Relaxed crystal structures

Ga2GeAs (P-4m2), relaxed in r2SCAN:
{"group": "P-4m2", "cell": {"a": 3.888, "c": 6.073}, "sites": [["Ge", "1a", 0, 0, 0], ["As", "1c", 0.5, 0.5, 0.5], ["Ga", "2g", 0, 0.5, 0.2573]]}

Al2GeAs (P-4m2), relaxed in r2SCAN:
{"group": "P-4m2", "cell": {"a": 3.865, "c": 6.237}, "sites": [["Ge", "1a", 0, 0, 0], ["As", "1c", 0.5, 0.5, 0.5], ["Al", "2g", 0, 0.5, 0.2619]]}

Ca2AsSe (R-3m), relaxed in r2SCAN:
{"group": "R-3m", "cell": {"a": 4.073, "c": 22.108}, "sites": [["As", "3a", 0, 0, 0], ["Se", "3b", 0, 0, 0.5], ["Ca", "6c", 0, 0, 0.2458]]}

Ca2AsS (R-3m), relaxed in r2SCAN:
{"group": "R-3m", "cell": {"a": 3.972, "c": 21.763}, "sites": [["As", "3a", 0, 0, 0], ["S", "3b", 0, 0, 0.5], ["Ca", "6c", 0, 0, 0.2428]]}

Zn2AsSe (P-4m2), relaxed in r2SCAN:
{"group": "P-4m2", "cell": {"a": 3.784, "c": 6.206}, "sites": [["As", "1a", 0, 0, 0], ["Se", "1c", 0.5, 0.5, 0.5], ["Zn", "2g", 0, 0.5, 0.2536]]}

LiCu2As (F-43m), relaxed in PBEsol:
{"group": "F-43m", "cell": {"a": 5.877}, "sites": [["As", "4a", 0, 0, 0], ["Cu", "4b", 0.5, 0.5, 0.5], ["Cu", "4c", 0.25, 0.25, 0.25], ["Li", "4d", 0.75, 0.75, 0.75]]}

In2GeAs (P-4m2), relaxed in r2SCAN:
{"group": "P-4m2", "cell": {"a": 4.174, "c": 6.59}, "sites": [["Ge", "1a", 0, 0, 0], ["As", "1c", 0.5, 0.5, 0.5], ["In", "2g", 0, 0.5, 0.2562]]}

Ga2SiAs (P-4m2), relaxed in r2SCAN:
{"group": "P-4m2", "cell": {"a": 3.873, "c": 5.95}, "sites": [["Si", "1a", 0, 0, 0], ["As", "1c", 0.5, 0.5, 0.5], ["Ga", "2g", 0, 0.5, 0.251]]}

Ge2AsSe (R-3m), relaxed in PBEsol:
{"group": "R-3m", "cell": {"a": 3.82, "c": 19.015}, "sites": [["As", "3a", 0, 0, 0], ["Se", "3b", 0, 0, 0.5], ["Ge", "6c", 0, 0, 0.2548]]}

Ge2AsSe (R-3m), relaxed in r2SCAN:
{"group": "R-3m", "cell": {"a": 3.852, "c": 19.13}, "sites": [["As", "3a", 0, 0, 0], ["Se", "3b", 0, 0, 0.5], ["Ge", "6c", 0, 0, 0.2553]]}

Sn2AsSe (R-3m), relaxed in PBEsol:
{"group": "R-3m", "cell": {"a": 4.101, "c": 20.252}, "sites": [["As", "3a", 0, 0, 0], ["Se", "3b", 0, 0, 0.5], ["Sn", "6c", 0, 0, 0.2544]]}

Sn2AsS (R-3m), relaxed in PBEsol:
{"group": "R-3m", "cell": {"a": 4.038, "c": 19.777}, "sites": [["As", "3a", 0, 0, 0], ["S", "3b", 0, 0, 0.5], ["Sn", "6c", 0, 0, 0.2511]]}

Sn2AsTe (R-3m), relaxed in PBEsol:
{"group": "R-3m", "cell": {"a": 4.186, "c": 21.173}, "sites": [["As", "3a", 0, 0, 0], ["Te", "3b", 0, 0, 0.5], ["Sn", "6c", 0, 0, 0.2595]]}

Sn2AsTe (R-3m), relaxed in r2SCAN:
{"group": "R-3m", "cell": {"a": 4.233, "c": 21.292}, "sites": [["As", "3a", 0, 0, 0], ["Te", "3b", 0, 0, 0.5], ["Sn", "6c", 0, 0, 0.2597]]}
